Relaxed crystal structures

CuAl2PN4 (Pmn21), relaxed in r2SCAN+rVV10:
{"group": "Pmn2_1", "cell": {"a": 6.243, "b": 5.127, "c": 4.99}, "sites": [["Cu", "2a", 0.5, 0.8326, 0.995], ["Al", "4b", 0.2502, 0.3222, 0.984], ["P", "2a", 0, 0.817, -0.016], ["N", "4b", 0.2119, 0.6679, 0.8601], ["N", "2a", 0, 0.1288, 0.9028], ["N", "2a", 0.5, 0.2116, 0.813]]}

LiAl2PN4 (Pmn21), relaxed in r2SCAN+rVV10:
{"group": "Pmn2_1", "cell": {"a": 6.3, "b": 5.118, "c": 4.882}, "sites": [["Li", "2a", 0.5, 0.8377, 0.995], ["Al", "4b", 0.248, 0.3239, 1.0055], ["P", "2a", 0, 0.8187, 0.0088], ["N", "4b", 0.2125, 0.6716, 0.8881], ["N", "2a", 0, 0.1308, 0.9235], ["N", "2a", 0.5, 0.2107, 0.8451]]}

CuAl2PN4 (I-42m), relaxed in r2SCAN+rVV10:
{"group": "I-42m", "cell": {"a": 4.419, "c": 8.119}, "sites": [["P", "2a", 0, 0, 0], ["Cu", "2b", 0, 0, 0.5], ["Al", "4d", 0, 0.5, 0.25], ["N", "8i", 0.2102, 0.2102, 0.123]]}

CuAlSi2N4 (I-4), relaxed in r2SCAN+rVV10:
{"group": "I-4", "cell": {"a": 4.335, "c": 8.308}, "sites": [["Si", "2a", 0, 0, 0], ["Cu", "2b", 0, 0, 0.5], ["Si", "2c", 0, 0.5, 0.25], ["Al", "2d", 0, 0.5, 0.75], ["N", "8g", 0.2056, 0.2344, 0.1319]]}

CuAl2PN4 (I-4), relaxed in r2SCAN+rVV10:
{"group": "I-4", "cell": {"a": 4.258, "c": 8.71}, "sites": [["P", "2a", 0, 0, 0], ["Al", "2b", 0, 0, 0.5], ["Al", "2c", 0, 0.5, 0.25], ["Cu", "2d", 0, 0.5, 0.75], ["N", "8g", 0.2082, 0.2432, 0.1087]]}

CuAlBPN4 (I-4), relaxed in r2SCAN+rVV10:
{"group": "I-4", "cell": {"a": 4.243, "c": 7.59}, "sites": [["P", "2a", 0, 0, 0], ["Al", "2b", 0, 0, 0.5], ["B", "2c", 0, 0.5, 0.25], ["Cu", "2d", 0, 0.5, 0.75], ["N", "8g", 0.1822, 0.2686, 0.1233]]}

CuAl2VN4 (I-42m), relaxed in r2SCAN+rVV10:
{"group": "I-42m", "cell": {"a": 4.412, "c": 8.719}, "sites": [["V", "2a", 0, 0, 0], ["Cu", "2b", 0, 0, 0.5], ["Al", "4d", 0, 0.5, 0.25], ["N", "8i", 0.2288, 0.2288, 0.1297]]}

CuAl3PN5 (C2221), relaxed in r2SCAN+rVV10:
{"group": "C222_1", "cell": {"a": 20.643, "b": 4.406, "c": 4.395}, "sites": [["P", "4a", 0.6511, 0, 0], ["Cu", "4a", 0.8487, 0, 0], ["Al", "4a", 0.0538, 0, 0], ["Al", "4a", 0.2501, 0, 0], ["Al", "4a", 0.4482, 0, 0], ["N", "8c", 0.6998, 0.2105, 0.2095], ["N", "8c", 0.6033, 0.2122, 0.7846], ["N", "4b", 0, 0.7617, 0.25]]}

CuAl3PN5 (P21), relaxed in r2SCAN+rVV10:
{"group": "P2_1", "cell": {"a": 6.229, "b": 4.988, "c": 13.032, "beta": 96.89}, "sites": [["Cu", "2a", 0.2828, 0.011, 0.1301], ["Cu", "2a", 0.8161, 0.5097, 0.2675], ["P", "2a", 0.7819, -0.0014, 0.1265], ["P", "2a", 0.3166, 0.502, 0.2694], ["Al", "2a", 0.9828, -0.002, 0.93], ["Al", "2a", 0.4822, -0.0021, 0.93], ["Al", "2a", 0.0831, -0.0011, 0.3269], ["Al", "2a", 0.5773, 0.0003, 0.3247], ["Al", "2a", 0.1183, 0.5079, 0.4655], ["Al", "2a", 0.6142, 0.5101, 0.4667], ["N", "2a", 0.9784, 0.8741, 0.0669], ["N", "2a", 0.5553, 0.8741, 0.067], ["N", "2a", 0.8125, 0.918, 0.2508], ["N", "2a", 0.3168, 0.8309, 0.277], ["N", "2a", 0.2867, 0.4165, 0.1464], ["N", "2a", 0.7788, 0.3276, 0.1151], ["N", "2a", 0.1179, 0.377, 0.3287], ["N", "2a", 0.5448, 0.3785, 0.3293], ["N", "2a", 0.114, 0.8877, 0.4678], ["N", "2a", 0.6195, 0.8906, 0.463]]}

CuAl3PN5 (P-421m), relaxed in r2SCAN+rVV10:
{"group": "P-42_1m", "cell": {"a": 4.404, "c": 20.616}, "sites": [["P", "2c", 0, 0.5, 0.9012], ["P", "2c", 0, 0.5, 0.2965], ["Cu", "2c", 0, 0.5, 0.0988], ["Cu", "2c", 0, 0.5, 0.7036], ["Al", "2a", 0, 0, 0], ["Al", "4d", 0, 0, 0.1976], ["Al", "4d", 0, 0, 0.3949], ["Al", "2c", 0, 0.5, 0.4983], ["N", "4e", 0.2104, 0.7104, 0.9498], ["N", "4e", 0.2897, 0.7897, 0.1474], ["N", "4e", 0.2136, 0.7136, 0.3443], ["N", "4e", 0.29, 0.79, 0.7522], ["N", "4e", 0.2431, 0.7431, 0.5524]]}
